Relaxed structures: amorphous Ba0.5Nb0.5O1.27N0.32 on 4H-SiC

The learned potential PET-MAD made the insulator by melting and quenching. DFT then relaxed each cell, the stacks only partly.

A periodic stack with two interfaces, and hydrogen caps where the channel is cut (Ba17C120H24N13Nb17O52Si120), relaxed in r2SCAN:
363
Lattice="9.2284 5.328 0 -9.2284 5.328 0 0 0 49.2898" pbc="T T T"
Si -1.537 2.61 0.036
Si 6.16 5.32 0.041
Si -1.497 8.039 -0.003
Si 9.208 5.338 0.184
Si -3.061 5.324 0.329
C 1.549 4.437 0.516
C 3.084 7.095 0.544
C 3.08 1.788 0.599
C -4.611 4.422 0.579
C -1.524 4.417 0.615
C 4.614 4.437 0.625
C -7.662 4.452 0.624
C -3.034 7.111 0.62
C 0.024 7.123 0.605
C 0.015 1.792 0.689
C 7.674 4.436 0.71
C 6.153 7.097 0.653
Si 0.007 1.781 2.54
Si 3.067 1.782 2.486
Si -7.681 4.441 2.511
Si -4.619 4.431 2.522
Si -1.531 4.431 2.541
Si 1.549 4.438 2.457
Si 4.605 4.442 2.498
Si -3.067 7.112 2.542
Si 0.011 7.111 2.497
Si 3.077 7.095 2.471
Si 6.149 7.099 2.517
Si 7.684 4.437 2.552
C -1.538 0.888 3.142
C 1.538 0.888 3.142
C -6.152 3.552 3.142
C -3.076 3.552 3.142
C 0 3.552 3.142
C 3.076 3.552 3.142
C 6.152 3.552 3.142
C -4.614 6.216 3.142
C -1.538 6.216 3.142
C 1.538 6.216 3.142
C 4.614 6.216 3.142
C 0 8.88 3.142
Si -1.538 0.888 5.036
Si 1.538 0.888 5.036
Si -6.152 3.552 5.036
Si -3.076 3.552 5.036
Si 0 3.552 5.036
Si 3.076 3.552 5.036
Si 6.152 3.552 5.036
Si -4.614 6.216 5.036
Si -1.538 6.216 5.036
Si 1.538 6.216 5.036
Si 4.614 6.216 5.036
Si 0 8.88 5.036
C -3.076 1.776 5.666
C 0 1.776 5.666
C 3.076 1.776 5.666
C -7.69 4.44 5.666
C -4.614 4.44 5.666
C -1.538 4.44 5.666
C 1.538 4.44 5.666
C 4.614 4.44 5.666
C 7.69 4.44 5.666
C -3.076 7.104 5.666
C 0 7.104 5.666
C 3.076 7.104 5.666
Si -3.076 1.776 7.554
Si 0 1.776 7.554
Si 3.076 1.776 7.554
Si -7.69 4.44 7.554
Si -4.614 4.44 7.554
Si -1.538 4.44 7.554
Si 1.538 4.44 7.554
Si 4.614 4.44 7.554
Si 7.69 4.44 7.554
Si -3.076 7.104 7.554
Si 0 7.104 7.554
Si 3.076 7.104 7.554
C 0 0 8.178
C -4.614 2.664 8.178
C -1.538 2.664 8.178
C 1.538 2.664 8.178
C 4.614 2.664 8.178
C -6.152 5.328 8.178
C -3.076 5.328 8.178
C 0 5.328 8.178
C 3.076 5.328 8.178
C 6.152 5.328 8.178
C -1.538 7.992 8.178
C 1.538 7.992 8.178
Si 0 0 10.071
Si -4.614 2.664 10.071
Si -1.538 2.664 10.071
Si 1.538 2.664 10.071
Si 4.614 2.664 10.071
Si -6.152 5.328 10.071
Si -3.076 5.328 10.071
Si 0 5.328 10.071
Si 3.076 5.328 10.071
Si 6.152 5.328 10.071
Si -1.538 7.992 10.071
Si 1.538 7.992 10.071
C -3.076 1.776 10.702
C 0 1.776 10.702
C 3.076 1.776 10.702
C -7.69 4.44 10.702
C -4.614 4.44 10.702
C -1.538 4.44 10.702
C 1.538 4.44 10.702
C 4.614 4.44 10.702
C 7.69 4.44 10.702
C -3.076 7.104 10.702
C 0 7.104 10.702
C 3.076 7.104 10.702
H -3.076 1.776 11.772
H 0 1.776 11.772
H 3.076 1.776 11.772
H -7.69 4.44 11.772
H -4.614 4.44 11.772
H -1.538 4.44 11.772
H 1.538 4.44 11.772
H 4.614 4.44 11.772
H 7.69 4.44 11.772
H -3.076 7.104 11.772
H 0 7.104 11.772
H 3.076 7.104 11.772
H -3.076 1.776 15.632
H 0 1.776 15.632
H 3.076 1.776 15.632
H -7.69 4.44 15.632
H -4.614 4.44 15.632
H -1.538 4.44 15.632
H 1.538 4.44 15.632
H 4.614 4.44 15.632
H 7.69 4.44 15.632
H -3.076 7.104 15.632
H 0 7.104 15.632
H 3.076 7.104 15.632
C -3.076 1.776 16.702
C 0 1.776 16.702
C 3.076 1.776 16.702
C -7.69 4.44 16.702
C -4.614 4.44 16.702
C -1.538 4.44 16.702
C 1.538 4.44 16.702
C 4.614 4.44 16.702
C 7.69 4.44 16.702
C -3.076 7.104 16.702
C 0 7.104 16.702
C 3.076 7.104 16.702
Si 0 0 17.333
Si -4.614 2.664 17.333
Si -1.538 2.664 17.333
Si 1.538 2.664 17.333
Si 4.614 2.664 17.333
Si -6.152 5.328 17.333
Si -3.076 5.328 17.333
Si 0 5.328 17.333
Si 3.076 5.328 17.333
Si 6.152 5.328 17.333
Si -1.538 7.992 17.333
Si 1.538 7.992 17.333
C 0 0 19.227
C -4.614 2.664 19.227
C -1.538 2.664 19.227
C 1.538 2.664 19.227
C 4.614 2.664 19.227
C -6.152 5.328 19.227
C -3.076 5.328 19.227
C 0 5.328 19.227
C 3.076 5.328 19.227
C 6.152 5.328 19.227
C -1.538 7.992 19.227
C 1.538 7.992 19.227
Si -3.076 1.776 19.85
Si 0 1.776 19.85
Si 3.076 1.776 19.85
Si -7.69 4.44 19.85
Si -4.614 4.44 19.85
Si -1.538 4.44 19.85
Si 1.538 4.44 19.85
Si 4.614 4.44 19.85
Si 7.69 4.44 19.85
Si -3.076 7.104 19.85
Si 0 7.104 19.85
Si 3.076 7.104 19.85
C -3.076 1.776 21.738
C 0 1.776 21.738
C 3.076 1.776 21.738
C -7.69 4.44 21.738
C -4.614 4.44 21.738
C -1.538 4.44 21.738
C 1.538 4.44 21.738
C 4.614 4.44 21.738
C 7.69 4.44 21.738
C -3.076 7.104 21.738
C 0 7.104 21.738
C 3.076 7.104 21.738
Si -1.538 0.888 22.369
Si 1.538 0.888 22.369
Si -6.152 3.552 22.369
Si -3.076 3.552 22.369
Si 0 3.552 22.369
Si 3.076 3.552 22.369
Si 6.152 3.552 22.369
Si -4.614 6.216 22.369
Si -1.538 6.216 22.369
Si 1.538 6.216 22.369
Si 4.614 6.216 22.369
Si 0 8.88 22.369
C -1.538 0.888 24.262
C 1.538 0.888 24.262
C -6.152 3.552 24.262
C -3.076 3.552 24.262
C 0 3.552 24.262
C 3.076 3.552 24.262
C 6.152 3.552 24.262
C -4.614 6.216 24.262
C -1.538 6.216 24.262
C 1.538 6.216 24.262
C 4.614 6.216 24.262
C 0 8.88 24.262
Si -3.072 1.778 24.934
Si -0.008 1.773 24.881
Si -7.699 4.446 24.87
Si -4.616 4.437 24.89
Si -1.532 4.431 24.903
Si 1.534 4.444 24.876
Si 4.615 4.441 24.909
Si 7.691 4.44 24.895
Si -6.152 7.103 24.877
Si -3.076 7.111 24.901
Si -0.008 7.103 24.886
Si 3.069 7.098 24.89
C 1.521 4.442 26.737
C -7.726 4.459 26.75
C -0.016 1.769 26.752
C 3.061 1.77 26.758
C -4.63 4.446 26.792
C -1.523 4.425 26.796
C 7.688 4.439 26.767
C 4.608 4.451 26.818
C -3.085 7.115 26.825
C -0.034 7.107 26.759
C 3.035 7.106 26.785
C -3.073 1.784 26.857
Si 1.506 2.672 27.304
Si -3.048 5.308 27.336
Si 1.466 8.025 27.321
Si 4.578 2.678 27.412
Si -6.208 5.318 27.365
Si 3.033 5.308 27.392
Si 9.196 5.344 27.398
Si -1.532 8.015 27.429
Si 4.588 7.988 27.436
Si -1.499 2.657 27.495
Si 0.009 5.341 27.456
Si 6.179 5.314 27.494
O 1.506 2.703 28.937
O -6.249 5.303 29.047
O -3.045 5.309 29.014
O 0.064 5.4 29.043
O 1.397 8.133 28.981
O -0.035 0.061 29.061
O -1.282 2.622 29.13
O 6.333 5.21 29.08
N 4.372 7.981 29.147
O -1.456 8.108 29.088
N 4.418 2.597 29.193
N 2.932 5.315 29.151
Nb -4.645 6.05 29.802
Nb 2.827 7.19 29.818
Nb 3.066 3.618 30.222
Nb 0.282 1.893 30.469
Nb -0.874 9.325 30.491
Ba -1.331 5.129 30.928
Ba 5.923 6.757 30.914
N 1.813 2.607 31.375
O 0.229 0.192 31.454
O 3.987 4.415 31.61
O 6.999 4.374 31.638
N -4.52 5.939 31.572
O 3.052 7.405 31.626
O -0.957 2.593 31.703
N -0.008 8.064 31.703
Ba -6.738 4.685 32.499
Ba -3.951 8.12 33.126
O -1.66 6.204 33.501
Nb -0.531 7.68 33.509
Ba 2.806 5.598 33.594
O 5.446 6.77 33.638
Ba -1 0.77 33.727
O -1.548 8.918 34.447
O -5.105 4.097 34.619
O 0.909 7.188 34.591
O -7.948 5.497 34.805
O 3.637 3.625 34.946
Nb -4.116 2.606 35.02
O -2.454 3.04 35.813
Ba -1.934 5.699 36.046
Ba 2.153 2.039 36.109
O 3.925 7.015 36.072
Ba 1.939 8.845 36.268
Ba 4.565 4.631 37.093
O -4.175 6.946 37.103
N -0.281 3.48 37.361
O 2.075 5.204 37.785
Nb -2.045 2.845 37.949
O 6.611 6.39 37.94
N -3.309 4.337 38.166
O -6.381 5.194 38.245
Nb -4.599 5.715 38.405
Nb 0.64 4.568 38.662
O -0.501 5.945 39.111
O 4.609 3.689 39.599
N -1.535 2.777 39.91
O -4.461 6.252 40.224
O 1.22 3.548 40.258
Ba 6.609 5.542 40.351
Nb -0.168 2.553 41.131
Ba -2.17 5.539 41.095
Ba -6.721 5.044 41.23
O -0.044 0.7 41.303
Nb 4.467 3.064 41.33
O -2.992 8.114 41.873
O 3.152 2.01 42.116
O 4.223 4.88 42.08
O 3.412 8.033 42.124
O -0.939 3.482 42.576
O 6.203 6.926 42.73
Nb 4.256 6.64 42.976
Ba 7.303 4.282 43.933
Nb -2.088 2.758 44.193
O -3.214 4.126 44.388
N 3.694 6.686 44.718
O -0.411 3.006 45.11
O -0.195 7.872 45.131
N 5.091 4.253 45.206
O 6.623 6.693 45.335
N -8.977 5.302 45.465
Ba 1.057 5.459 45.717
Ba -5.553 3.791 45.814
Ba 3.561 2.144 45.869
Nb 4.91 5.674 46.256
Nb -0.104 1.658 46.583
Nb 0.048 9.005 46.563
N 1.357 2.423 47.448
O 3.255 5.28 47.489
O -6.035 5.375 47.604
O -0.179 5.405 47.647
O 4.694 7.849 47.586
O 1.524 8.185 47.557
O -1.472 2.45 47.708
O 6.128 5.313 47.71
O -4.423 7.932 47.697
O -1.368 8.258 47.66
O 9.058 5.347 47.859
Si 1.528 2.635 49.193
Si 3.114 5.307 49.162
Si -6.136 5.368 49.205
Si -0.006 5.352 49.223
Si 4.651 7.945 49.197
Si -4.595 7.992 49.266
Si 1.56 8.02 49.26
